Relaxed structures from a DFT study of Si at the coincidence interface of Rh(111) with β-Si3N4(0001)

They can include metastable forms and reference structures, such as a clean host or a free molecule. Learned potentials proposed many of the starting structures, and made any amorphous part.

A periodic cell (N96Rh124Si73), relaxed in r2SCAN with the first 67 atoms held:
293
Lattice="13.4368 0 0 -6.7184 11.6366 0 0 0 22.7301" pbc="T T T"
Rh 10.272 2.327 1.402
Rh 6.217 4.758 1.366
Rh -0.51 6.887 1.366
Rh 3.595 9.337 1.402
Rh -5.709 11.634 1.366
Rh -0.433 11.614 1.402
Rh -0.466 2.345 1.535
Rh 4.921 2.306 1.535
Rh 8.904 4.659 1.485
Rh 2.261 6.991 1.535
Rh -1.768 9.264 1.485
Rh 6.298 9.356 1.485
Rh 11.728 0.051 1.618
Rh 7.529 2.377 1.618
Rh 0.896 9.215 1.618
Rh 3.647 0.031 1.661
Rh 8.957 0.002 1.681
Rh 2.267 2.318 1.717
Rh -1.8 4.586 1.661
Rh 0.871 4.637 1.717
Rh 3.578 4.687 1.717
Rh -3.114 6.835 1.651
Rh 4.869 7.025 1.661
Rh 7.474 7.039 1.651
Rh -4.362 9.404 1.651
N 11.208 1.064 20.898
N 2.041 1.397 20.892
N 6.912 1.42 20.898
N 4.489 4.951 20.892
N 0.186 5.294 20.892
N 8.804 5.269 20.897
N -2.246 8.872 20.897
N 6.876 9.138 20.897
N 2.033 9.158 20.898
Si 5.164 1.6 20.961
Si -1.199 2.488 20.961
Si 9.484 3.67 20.998
Si -1.53 5.523 21.014
Si 5.545 6.323 21.014
Si 2.751 7.554 20.961
Si 5.152 9.348 20.998
Si -1.201 10.26 20.998
Si -4.018 11.432 21.014
N -2.229 3.908 21.07
N 4.496 7.736 21.07
N -2.269 11.634 21.07
N 2.239 3.881 22.198
N 8.957 0.002 22.286
Si 10.708 0.246 22.33
Si 7.87 1.396 22.33
Si 1.521 2.25 22.301
N -0.155 2.424 22.279
N 4.697 2.535 22.279
Si 4.01 4.075 22.301
Si 1.185 5.318 22.301
N 2.175 6.682 22.279
N -4.48 7.76 22.282
Si 1.574 10 22.33
N 9.006 2.753 22.417
Si 8.342 6.039 22.371
N 6.59 6.101 22.415
N -1.86 6.539 22.415
Si -2.683 8.087 22.371
Si 7.775 9.152 22.371
N 4.597 10.22 22.417
N -0.169 10.305 22.417
N -4.733 10.638 22.415
Rh 6.28 1.547 3.688
Rh 11.617 1.566 3.683
Rh -3.101 8.528 3.75
Rh 2.25 8.571 3.696
Rh 7.609 8.578 3.75
Rh 0.882 1.545 3.766
Rh 3.626 1.564 3.823
Rh 8.954 1.58 3.792
Rh -0.472 3.853 3.831
Rh 4.947 3.893 3.766
Rh 7.601 3.9 3.807
Rh 10.297 3.872 3.808
Rh -1.781 6.205 3.795
Rh 0.882 6.241 3.759
Rh 6.251 6.212 3.793
Rh 8.926 6.197 3.752
Rh 3.557 6.257 3.823
Rh -0.45 8.537 3.816
Rh 4.91 8.561 3.792
Rh -4.476 10.884 3.794
Rh -1.77 10.877 3.803
Rh 0.881 10.87 3.795
Rh 3.595 10.873 3.796
Rh 6.281 10.874 3.81
Rh 2.237 3.904 3.883
Rh 2.226 0.807 5.949
Rh 7.617 0.811 5.948
Rh -4.477 7.775 5.885
Rh 2.217 10.104 5.946
Rh -0.46 0.806 5.963
Rh 4.949 0.811 5.977
Rh 10.305 0.788 5.952
Rh 0.877 3.126 6.014
Rh 3.59 3.104 6.008
Rh 6.273 3.112 5.99
Rh 8.963 3.137 5.994
Rh 11.642 3.099 5.995
Rh 4.919 5.436 5.958
Rh 7.602 5.448 5.968
Rh -3.139 5.455 5.969
Rh -0.423 5.461 5.957
Rh 2.254 5.481 6.03
Rh -1.777 7.771 5.976
Rh 0.913 7.791 5.991
Rh 3.558 7.796 5.986
Rh 6.271 7.784 5.96
Rh -5.82 10.11 5.972
Rh -3.128 10.097 5.963
Rh -0.453 10.105 6.005
Rh 4.934 10.096 5.978
Rh 0.871 0.034 8.126
Rh 3.555 0.046 8.092
Rh 8.95 0.043 8.114
Rh 6.253 0.076 8.135
Rh -1.743 4.7 8.101
Rh 6.271 4.662 8.147
Rh -3.17 7.031 8.144
Rh -0.41 7.023 8.142
Rh 4.916 6.981 8.093
Rh 7.649 7.032 8.13
Rh -4.474 9.286 8.13
Rh 3.563 9.345 8.126
Rh 2.227 2.346 8.164
Rh 10.335 2.339 8.159
Rh 7.647 2.404 8.199
Rh 0.908 4.698 8.172
Rh 3.588 4.669 8.17
Rh 8.992 4.699 8.182
Rh 6.261 9.295 8.184
Rh -1.808 9.354 8.182
Rh 4.959 11.627 8.155
Rh -0.425 2.353 8.27
Rh 4.915 2.37 8.272
Rh 0.896 9.34 8.266
Rh 2.246 7.024 8.363
Rh -1.807 6.301 10.198
Rh 6.295 6.259 10.18
Rh -4.532 10.82 10.169
Rh 8.99 1.627 10.349
Rh 2.226 3.873 10.295
Rh 10.482 3.882 10.285
Rh 4.594 8.405 10.319
Rh 3.518 10.869 10.263
Rh -1.851 11.039 10.29
Rh 0.843 11.034 10.321
Rh 11.643 1.436 10.355
Rh 6.361 1.717 10.384
Rh -0.463 8.61 10.42
Rh 6.21 10.777 10.418
Rh 0.918 1.467 10.518
Rh 3.542 1.711 10.518
Rh -0.294 3.852 10.52
Rh 4.973 3.957 10.51
Rh 7.677 3.995 10.511
Rh 3.456 6.072 10.542
Rh 8.995 6.235 10.454
Rh 0.829 6.281 10.53
Rh 7.608 8.52 10.461
Rh -3.168 8.577 10.487
Si 1.986 8.977 10.562
N 2.078 1.338 12.279
Si 9.315 3.632 12.317
N 4.489 4.976 12.287
N 8.598 5.217 12.258
N 0.145 5.266 12.292
Si -1.577 5.543 12.317
Si 5.585 6.337 12.317
N -2.211 8.706 12.308
N 6.964 9.208 12.294
Si 5.264 9.444 12.305
Si -1.156 10.06 12.318
Si -4.033 11.336 12.312
N 11.227 1.196 12.384
N 6.774 1.287 12.38
Si 5.078 1.512 12.373
Si -1.19 2.562 12.363
N 11.076 3.933 12.378
Si 2.821 7.375 12.39
N 4.559 7.797 12.414
N 2.05 8.917 12.35
N -2.252 11.468 12.383
N 2.237 3.843 13.591
N 2.239 11.568 13.584
Si 10.7 0.206 13.66
Si 7.879 1.332 13.67
Si 1.555 2.245 13.676
Si 3.964 4.059 13.68
Si 1.18 5.223 13.697
Si 8.218 6.122 13.696
N 8.946 7.71 13.664
Si -2.757 7.895 13.722
Si 7.935 9.136 13.713
Si 1.568 9.939 13.668
N -0.177 10.107 13.741
N 4.724 10.253 13.734
N 4.645 2.447 13.766
N -0.177 2.485 13.768
N 8.876 2.781 13.752
N -2.043 6.322 13.79
N 6.505 6.318 13.78
N 2.26 6.593 13.814
N -4.492 10.543 13.782
N 2.005 1.389 15.149
N -2.231 11.608 15.148
N 11.193 1.011 15.156
N 6.937 1.378 15.164
Si 5.194 1.584 15.184
Si -1.206 2.426 15.18
Si 9.426 3.651 15.172
N 11.182 3.839 15.153
N 4.486 4.881 15.151
N 0.211 5.275 15.166
N 8.713 5.261 15.152
Si -1.54 5.448 15.199
Si 5.505 6.315 15.195
Si 2.729 7.529 15.205
N 4.472 7.739 15.165
N -2.241 8.762 15.165
N 2.018 9.132 15.161
N 6.937 9.163 15.164
Si 5.189 9.354 15.169
Si -1.195 10.176 15.169
Si -3.983 11.422 15.19
Si 10.703 0.169 16.592
Si 7.916 1.39 16.598
Si 1.526 2.245 16.591
N -0.225 2.419 16.616
N 4.715 2.445 16.618
N 8.936 2.826 16.627
N 2.237 3.856 16.58
Si 3.987 4.047 16.596
Si 1.193 5.273 16.605
Si 8.245 6.125 16.598
N -2.013 6.32 16.636
N 6.493 6.301 16.631
N 2.222 6.701 16.639
N 8.953 7.736 16.601
Si -2.736 7.927 16.61
Si 7.915 9.156 16.608
Si 1.53 10.003 16.591
N -0.222 10.172 16.617
N 4.713 10.204 16.617
N -4.493 10.587 16.635
N 2.238 11.611 16.581
N 11.209 1.011 18.038
N 1.999 1.394 18.04
N 6.941 1.422 18.046
N 4.497 4.894 18.038
N 0.214 5.305 18.048
N 8.72 5.275 18.046
N -2.226 8.775 18.048
N 2 9.158 18.044
Si 5.188 1.593 18.063
Si -1.204 2.446 18.058
Si 9.447 3.672 18.072
N 11.194 3.866 18.085
Si -1.538 5.478 18.09
Si 5.522 6.325 18.084
Si 2.73 7.554 18.07
N 4.479 7.744 18.088
N 6.935 9.183 18.051
Si 5.184 9.354 18.072
Si -1.201 10.205 18.069
Si -3.992 11.428 18.084
N -2.242 11.621 18.083
Si 10.706 0.178 19.48
Si 7.925 1.418 19.482
Si 1.522 2.261 19.473
N -0.228 2.444 19.491
N 4.708 2.452 19.491
N 8.96 2.838 19.526
N 2.239 3.873 19.49
Si 3.992 4.06 19.478
Si 1.2 5.297 19.48
Si 8.257 6.138 19.488
N 6.508 6.311 19.531
N -2.01 6.351 19.533
N 2.233 6.721 19.501
N 8.956 7.752 19.512
Si -2.734 7.954 19.495
Si 7.909 9.165 19.494
Si 1.522 10.026 19.477
N -0.226 10.212 19.52
N 4.698 10.206 19.52
N -4.503 10.593 19.535
N 2.239 11.631 19.506

A periodic cell (N96Rh125Si73), relaxed in r2SCAN with the first 67 atoms held:
294
Lattice="13.4368 0 0 -6.7184 11.6366 0 0 0 22.7301" pbc="T T T"
Rh 10.272 2.327 1.402
Rh 6.217 4.758 1.366
Rh -0.51 6.887 1.366
Rh 3.595 9.337 1.402
Rh -5.709 11.634 1.366
Rh -0.433 11.614 1.402
Rh -0.466 2.345 1.535
Rh 4.921 2.306 1.535
Rh 8.904 4.659 1.485
Rh 2.261 6.991 1.535
Rh -1.768 9.264 1.485
Rh 6.298 9.356 1.485
Rh 11.728 0.051 1.618
Rh 7.529 2.377 1.618
Rh 0.896 9.215 1.618
Rh 3.647 0.031 1.661
Rh 8.957 0.002 1.681
Rh 2.267 2.318 1.717
Rh -1.8 4.586 1.661
Rh 0.871 4.637 1.717
Rh 3.578 4.687 1.717
Rh -3.114 6.835 1.651
Rh 4.869 7.025 1.661
Rh 7.474 7.039 1.651
Rh -4.362 9.404 1.651
N 11.208 1.064 20.898
N 2.041 1.397 20.892
N 6.912 1.42 20.898
N 4.489 4.951 20.892
N 0.186 5.294 20.892
N 8.804 5.269 20.897
N -2.246 8.872 20.897
N 6.876 9.138 20.897
N 2.033 9.158 20.898
Si 5.164 1.6 20.961
Si -1.199 2.488 20.961
Si 9.484 3.67 20.998
Si -1.53 5.523 21.014
Si 5.545 6.323 21.014
Si 2.751 7.554 20.961
Si 5.152 9.348 20.998
Si -1.201 10.26 20.998
Si -4.018 11.432 21.014
N -2.229 3.908 21.07
N 4.496 7.736 21.07
N -2.269 11.634 21.07
N 2.239 3.881 22.198
N 8.957 0.002 22.286
Si 10.708 0.246 22.33
Si 7.87 1.396 22.33
Si 1.521 2.25 22.301
N -0.155 2.424 22.279
N 4.697 2.535 22.279
Si 4.01 4.075 22.301
Si 1.185 5.318 22.301
N 2.175 6.682 22.279
N -4.48 7.76 22.282
Si 1.574 10 22.33
N 9.006 2.753 22.417
Si 8.342 6.039 22.371
N 6.59 6.101 22.415
N -1.86 6.539 22.415
Si -2.683 8.087 22.371
Si 7.775 9.152 22.371
N 4.597 10.22 22.417
N -0.169 10.305 22.417
N -4.733 10.638 22.415
Rh 6.293 1.539 3.69
Rh 11.628 1.556 3.686
Rh -3.096 8.516 3.742
Rh 2.264 8.559 3.679
Rh 7.619 8.569 3.75
Rh 0.886 1.533 3.758
Rh 3.637 1.558 3.816
Rh 8.965 1.571 3.794
Rh -0.463 3.838 3.82
Rh 4.96 3.882 3.762
Rh 7.615 3.891 3.809
Rh 10.306 3.864 3.804
Rh -1.774 6.193 3.791
Rh 0.895 6.227 3.752
Rh 3.57 6.246 3.823
Rh 6.263 6.202 3.795
Rh 8.935 6.186 3.753
Rh -0.444 8.517 3.793
Rh 4.924 8.549 3.793
Rh -4.478 10.885 3.775
Rh -1.763 10.876 3.783
Rh 0.894 10.864 3.78
Rh 3.613 10.863 3.785
Rh 6.293 10.865 3.8
Rh 2.249 3.878 3.869
Rh 2.234 0.793 5.941
Rh 7.638 0.796 5.948
Rh -0.415 5.429 5.933
Rh -4.461 7.759 5.886
Rh 0.925 7.769 5.947
Rh -3.143 10.101 5.903
Rh -0.447 10.097 5.942
Rh 2.27 10.101 5.895
Rh -0.446 0.783 5.979
Rh 4.966 0.789 5.975
Rh 10.33 0.775 5.95
Rh -1.779 3.082 5.986
Rh 0.889 3.101 5.998
Rh 3.607 3.084 6.008
Rh 6.291 3.091 5.988
Rh 8.983 3.121 5.998
Rh -3.122 5.439 5.973
Rh 2.267 5.448 6.003
Rh 4.939 5.41 5.953
Rh 7.619 5.429 5.971
Rh -1.77 7.757 5.959
Rh 3.584 7.773 5.984
Rh 6.292 7.763 5.962
Rh -5.805 10.093 5.971
Rh 4.958 10.079 5.979
Rh 0.897 0.003 8.134
Rh 3.573 0.031 8.088
Rh 8.992 0.019 8.111
Rh 6.297 0.055 8.139
Rh 6.292 4.631 8.145
Rh -1.722 4.695 8.109
Rh 0.92 4.66 8.143
Rh 4.943 6.942 8.096
Rh -0.39 7.023 8.13
Rh 7.671 7.008 8.14
Rh -4.46 9.264 8.132
Rh 3.577 9.295 8.134
Rh -1.834 9.36 8.103
Rh 0.934 9.352 8.061
Rh 2.243 2.319 8.15
Rh 10.362 2.32 8.155
Rh 7.679 2.38 8.205
Rh 3.611 4.641 8.156
Rh 9.015 4.682 8.184
Rh -3.15 7.003 8.157
Rh 6.287 9.27 8.177
Rh 4.97 11.586 8.182
Rh -0.411 2.323 8.257
Rh 4.946 2.341 8.269
Rh 2.265 6.956 8.255
Si -0.474 8.82 9.88
Rh 6.34 6.207 10.197
Rh -1.762 6.317 10.223
Rh -4.476 10.793 10.18
Rh 9.047 1.583 10.338
Rh 2.266 3.834 10.291
Rh 10.495 3.87 10.294
Rh 4.797 8.398 10.298
Rh 3.573 10.801 10.307
Rh 0.912 10.905 10.273
Rh -1.779 10.984 10.328
Rh 11.667 1.398 10.36
Rh 6.436 1.605 10.364
Rh 2.101 8.576 10.352
Rh 6.288 10.775 10.447
Rh 0.95 1.446 10.497
Rh 3.569 1.677 10.479
Rh -0.296 3.761 10.485
Rh 5.005 3.924 10.541
Rh 7.702 3.931 10.479
Rh 0.882 6.06 10.454
Rh 3.499 6.069 10.524
Rh 9.021 6.225 10.459
Rh 7.598 8.502 10.475
Rh -3.05 8.563 10.483
Rh -0.228 7.927 11.867
N 2.035 1.362 12.288
Si 9.299 3.682 12.327
N 4.472 4.997 12.284
N 0.13 5.261 12.317
N 8.607 5.268 12.277
Si -1.594 5.568 12.347
Si 5.55 6.374 12.314
N 6.937 9.275 12.29
Si 5.227 9.502 12.312
Si -4.054 11.379 12.319
N 11.193 1.222 12.383
N 6.748 1.395 12.392
Si 5.064 1.606 12.358
Si -1.221 2.586 12.369
N 11.06 3.96 12.388
Si 2.755 7.45 12.356
N 4.515 7.854 12.397
N -2.187 8.746 12.422
N 1.77 8.885 12.424
Si -1.19 10.15 12.41
N -2.278 11.549 12.396
N 2.216 3.863 13.607
N 2.211 11.612 13.593
Si 10.67 0.243 13.668
Si 7.851 1.381 13.675
Si 1.525 2.269 13.681
Si 3.938 4.096 13.689
Si 1.172 5.243 13.709
Si 8.193 6.158 13.704
N 8.913 7.752 13.684
Si 7.909 9.183 13.714
Si 1.506 10.008 13.715
N 4.683 10.286 13.747
N -0.206 2.506 13.772
N 4.612 2.488 13.778
N 8.864 2.817 13.756
N -2.082 6.345 13.825
N 6.477 6.359 13.777
N 2.26 6.609 13.795
Si -2.797 7.928 13.795
N -0.218 10.267 13.83
N -4.501 10.574 13.787
N 4.449 0.015 15.183
N 11.171 1.038 15.164
N 1.974 1.414 15.154
N 6.913 1.425 15.171
Si 5.169 1.622 15.189
Si -1.226 2.45 15.188
Si 9.408 3.681 15.177
N 11.165 3.865 15.167
N 4.466 4.913 15.16
N 0.196 5.304 15.174
N 8.689 5.289 15.157
Si -1.558 5.469 15.223
Si 5.484 6.346 15.197
Si 2.706 7.557 15.194
N 4.449 7.77 15.162
N -2.257 8.796 15.219
N 1.985 9.162 15.177
N 6.914 9.199 15.166
Si 5.165 9.382 15.176
Si -1.235 10.235 15.232
Si -4.013 11.455 15.201
Si 10.683 0.191 16.599
Si 7.898 1.417 16.6
Si 1.51 2.268 16.598
N -0.241 2.44 16.622
N 4.698 2.472 16.629
N 8.923 2.848 16.628
N 2.222 3.878 16.587
Si 3.972 4.072 16.603
Si 1.181 5.296 16.61
Si 8.227 6.145 16.606
N 6.475 6.326 16.632
N 2.208 6.724 16.633
N 8.937 7.755 16.613
Si -2.752 7.946 16.646
Si 7.897 9.177 16.61
Si 1.511 10.027 16.612
N 4.693 10.225 16.627
N -4.514 10.608 16.64
N 2.218 11.634 16.586
N -2.027 6.339 16.659
N -0.24 10.204 16.657
N 11.197 1.025 18.044
N 1.988 1.409 18.04
N 6.929 1.439 18.05
N 4.486 4.911 18.045
N 8.708 5.287 18.047
N 4.462 -0.001 18.097
Si 5.175 1.609 18.066
Si -1.215 2.458 18.065
Si 9.438 3.686 18.074
N 11.184 3.878 18.093
N 0.206 5.319 18.054
Si -1.546 5.488 18.102
Si 5.511 6.341 18.088
Si 2.721 7.568 18.067
N 4.469 7.758 18.089
N -2.238 8.791 18.075
N 1.991 9.171 18.051
N 6.922 9.196 18.054
Si 5.172 9.368 18.075
Si -1.215 10.222 18.098
Si -4.005 11.442 18.089
N 8.952 0.002 19.507
Si 10.7 0.184 19.483
Si 7.919 1.425 19.481
Si 1.518 2.268 19.477
N -0.231 2.45 19.492
N 4.702 2.46 19.497
N 8.955 2.844 19.525
N 2.234 3.879 19.492
Si 3.987 4.066 19.48
Si 1.198 5.304 19.481
Si 8.251 6.143 19.493
N 6.502 6.318 19.531
N -2.018 6.356 19.542
N 2.23 6.727 19.498
N 8.949 7.757 19.517
Si -2.743 7.956 19.508
Si 7.902 9.171 19.493
Si 1.52 10.033 19.485
N -0.227 10.222 19.533
N 4.692 10.213 19.526
N -4.511 10.599 19.535

A slab (N96Rh124Si73), relaxed in r2SCAN with the first 67 atoms held:
293
Lattice="13.4368 0 0 -6.7184 11.6366 0 0 0 34" pbc="T T F"
N 11.208 1.063 15.329
N 2.041 1.396 15.323
N 6.912 1.42 15.329
N 4.489 4.951 15.323
N 0.187 5.293 15.323
N 8.804 5.268 15.328
N -2.246 8.872 15.328
N 6.876 9.137 15.328
N 2.033 9.157 15.329
Si 5.164 1.599 15.392
Si -1.199 2.487 15.392
Si 9.484 3.669 15.429
Si -1.53 5.523 15.445
Si 5.546 6.323 15.445
Si 2.751 7.554 15.392
Si 5.152 9.348 15.429
Si -1.201 10.26 15.429
Si -4.018 11.432 15.445
N -2.229 3.907 15.501
N 4.496 7.736 15.501
N -2.269 11.634 15.501
N 2.239 3.88 16.629
N 8.957 0.001 16.717
Si 1.521 2.249 16.732
N -0.155 2.424 16.71
N 4.697 2.535 16.71
Si 4.01 4.074 16.732
Si 1.185 5.317 16.732
N 2.175 6.682 16.71
N -4.48 7.759 16.713
Si 10.708 0.245 16.761
Si 7.87 1.396 16.761
N 9.006 2.753 16.848
Si 8.342 6.039 16.802
N 6.59 6.101 16.846
N -1.86 6.539 16.846
Si -2.683 8.087 16.802
Si 7.775 9.151 16.802
Si 1.574 9.999 16.761
N 4.597 10.22 16.848
N -0.169 10.304 16.848
N -4.733 10.638 16.846
Rh 6.217 4.757 18.527
Rh -0.51 6.887 18.527
Rh -5.709 11.633 18.527
Rh 10.272 2.327 18.563
Rh 8.904 4.658 18.646
Rh -1.767 9.263 18.646
Rh 3.595 9.336 18.563
Rh 6.298 9.356 18.646
Rh -0.433 11.614 18.563
Rh -0.466 2.344 18.696
Rh 4.921 2.306 18.696
Rh 2.261 6.99 18.696
Rh 3.647 0.03 18.823
Rh 8.957 0.001 18.842
Rh 11.728 0.05 18.779
Rh 7.529 2.376 18.779
Rh -1.799 4.586 18.823
Rh -3.114 6.835 18.813
Rh 4.869 7.025 18.823
Rh 7.474 7.038 18.813
Rh 0.896 9.214 18.779
Rh -4.362 9.404 18.813
Rh 2.267 2.317 18.878
Rh 0.871 4.637 18.878
Rh 3.578 4.686 18.878
N 4.479 -0.001 6.502
N -2.242 3.881 6.501
N 4.48 7.76 6.501
N 11.189 1.039 6.701
N 2.023 1.425 6.703
N 6.942 1.414 6.701
N 4.473 4.921 6.703
N 0.221 5.294 6.703
N 8.74 5.308 6.707
N -2.248 8.797 6.707
N 2.022 9.186 6.701
N 6.943 9.172 6.708
Si 5.361 1.446 6.943
Si 12.007 2.394 6.943
Si 2.786 7.801 6.943
Si 2.787 0.04 6.952
Si 9.504 3.922 6.95
Si -1.36 5.325 6.951
Si 5.29 6.274 6.952
Si 5.362 9.204 6.95
Si -1.43 10.15 6.95
N 8.957 0.001 8.095
Si 10.698 0.184 8.064
Si 7.929 1.417 8.064
Si 1.528 2.28 8.065
N 2.239 3.88 8.096
Si 3.98 4.064 8.065
Si 1.209 5.296 8.065
Si 8.246 6.16 8.071
N -4.479 7.759 8.104
Si -2.739 7.942 8.071
Si 7.929 9.175 8.071
Si 1.527 10.039 8.064
N 4.666 2.42 8.159
N -0.239 2.508 8.159
N 9.008 2.833 8.166
N -2.054 6.299 8.169
N 6.48 6.388 8.169
N 2.29 6.712 8.159
N 4.666 10.178 8.166
N -0.239 10.266 8.166
N -4.428 10.59 8.169
N 4.479 0.001 9.572
N 11.226 0.994 9.583
N 1.966 1.417 9.584
N 6.963 1.469 9.583
Si 5.214 1.614 9.627
Si -1.211 2.437 9.627
Si 9.432 3.71 9.636
N -2.241 3.88 9.572
N 4.508 4.875 9.584
N 0.243 5.349 9.584
N 8.683 5.297 9.59
Si -1.506 5.494 9.639
Si 5.509 6.316 9.639
Si 2.714 7.59 9.627
N 4.479 7.759 9.572
N -2.211 8.752 9.59
N 1.964 9.177 9.583
N 6.962 9.227 9.59
Si 5.214 9.372 9.636
Si -1.211 10.194 9.636
Si -4.005 11.467 9.639
N 8.957 0.001 11.035
Si 10.702 0.186 11.025
Si 7.925 1.42 11.025
Si 1.527 2.274 11.025
N 2.239 3.88 11.038
Si 3.985 4.066 11.025
Si 1.204 5.3 11.025
Si 8.246 6.154 11.033
N -4.48 7.759 11.044
Si -2.735 7.946 11.033
Si 7.923 9.177 11.033
Si 1.526 10.034 11.025
N -0.227 2.454 11.051
N 4.707 2.458 11.051
N 8.956 2.849 11.064
N -2.013 6.338 11.067
N 6.493 6.333 11.067
N 2.237 6.728 11.05
N -0.227 10.213 11.064
N 4.706 10.214 11.064
N -4.483 10.606 11.067
N 4.475 -0.001 12.518
N 11.214 1.024 12.472
N 1.995 1.408 12.473
N 6.943 1.444 12.472
Si 5.189 1.607 12.495
Si -1.205 2.462 12.495
Si 9.451 3.693 12.513
N -2.24 3.884 12.518
N 4.502 4.904 12.473
N 0.22 5.328 12.473
N 8.719 5.291 12.48
Si -1.53 5.494 12.521
Si 5.521 6.337 12.521
Si 2.732 7.572 12.495
N 4.481 7.757 12.518
N -2.223 8.787 12.48
N 1.996 9.172 12.472
N 6.939 9.199 12.48
Si 5.189 9.364 12.513
Si -1.205 10.22 12.513
Si -3.993 11.446 12.521
N 8.957 0.001 13.94
Si 10.706 0.185 13.911
Si 7.924 1.423 13.911
Si 1.523 2.269 13.908
N -0.227 2.453 13.924
N 4.707 2.458 13.925
N 2.239 3.88 13.927
Si 3.992 4.066 13.908
Si 1.202 5.305 13.908
Si 8.258 6.146 13.924
N 2.236 6.729 13.924
N -4.48 7.759 13.946
Si -2.734 7.96 13.924
Si 7.91 9.171 13.924
Si 1.524 10.032 13.911
N 8.962 2.843 13.956
N 6.509 6.32 13.964
N -2.009 6.358 13.964
N -0.225 10.221 13.956
N 4.697 10.213 13.956
N -4.502 10.599 13.964
Rh 6.286 1.527 20.849
Rh 11.618 1.545 20.847
Rh 2.25 8.557 20.849
Rh 0.888 1.523 20.918
Rh 4.951 3.885 20.917
Rh 0.876 6.221 20.918
Rh 8.922 6.186 20.917
Rh -3.103 8.509 20.914
Rh 4.915 8.556 20.948
Rh 7.617 8.57 20.914
Rh 3.635 1.544 20.975
Rh 8.953 1.556 20.959
Rh -0.478 3.833 20.976
Rh 2.239 3.873 21.036
Rh 7.6 3.89 20.963
Rh 10.287 3.852 20.951
Rh -1.785 6.184 20.963
Rh 3.559 6.25 20.976
Rh 6.25 6.206 20.964
Rh -0.454 8.511 20.964
Rh 0.889 10.85 20.957
Rh -4.467 10.874 20.965
Rh -1.765 10.856 20.953
Rh 3.592 10.858 20.961
Rh 6.29 10.862 20.966
Rh -0.437 0.772 23.132
Rh 2.244 0.762 23.125
Rh 4.939 0.774 23.139
Rh 7.617 0.776 23.129
Rh 10.302 0.768 23.128
Rh 6.265 3.108 23.132
Rh 8.948 3.106 23.144
Rh 11.639 3.086 23.141
Rh -0.462 5.428 23.124
Rh 4.934 5.436 23.123
Rh 10.287 5.419 23.133
Rh 0.888 7.745 23.133
Rh 3.575 7.765 23.139
Rh 6.27 7.771 23.131
Rh 8.957 7.755 23.101
Rh -3.122 10.073 23.134
Rh -0.451 10.068 23.146
Rh 2.234 10.081 23.129
Rh 4.939 10.086 23.147
Rh 0.886 3.099 23.166
Rh 3.587 3.092 23.167
Rh 2.243 5.434 23.166
Rh 7.598 5.436 23.155
Rh -1.792 7.737 23.155
Rh -5.807 10.09 23.158
Rh 0.895 0.005 25.328
Rh 11.645 0.001 25.323
Rh -0.464 2.316 25.31
Rh 2.244 2.334 25.343
Rh 4.94 2.314 25.31
Rh 7.609 2.32 25.32
Rh 10.296 2.322 25.302
Rh -1.792 4.645 25.323
Rh 0.903 4.64 25.342
Rh 3.57 4.648 25.341
Rh 6.261 4.644 25.324
Rh 8.954 4.651 25.318
Rh -3.139 6.971 25.307
Rh -0.44 6.972 25.326
Rh 2.241 6.992 25.312
Rh 4.923 6.978 25.324
Rh 7.61 6.984 25.306
Rh -4.472 9.306 25.308
Rh -1.791 9.301 25.321
Rh 0.9 9.303 25.322
Rh 3.584 9.309 25.302
Rh 6.274 9.307 25.322
Rh -3.133 11.633 25.326
Rh -0.446 11.63 25.303
Rh 2.239 11.631 25.312
Si 2.239 3.872 27.346
Rh 6.267 1.548 27.471
Rh 8.955 1.544 27.468
Rh 0.904 1.585 27.484
Rh 3.581 1.574 27.489
Rh 11.645 1.554 27.471
Rh -0.428 3.868 27.489
Rh 4.893 3.869 27.484
Rh 7.618 3.875 27.479
Rh 10.294 3.874 27.476
Rh -1.783 6.198 27.46
Rh 0.917 6.176 27.482
Rh 3.568 6.186 27.487
Rh 6.264 6.194 27.46
Rh 8.956 6.207 27.465
Rh -3.139 8.526 27.466
Rh -0.45 8.532 27.48
Rh 2.242 8.528 27.47
Rh 4.928 8.536 27.476
Rh 7.619 8.527 27.467
Rh -4.483 10.868 27.46
Rh -1.787 10.853 27.475
Rh 0.902 10.859 27.468
Rh 3.579 10.863 27.469
Rh 6.267 10.855 27.479
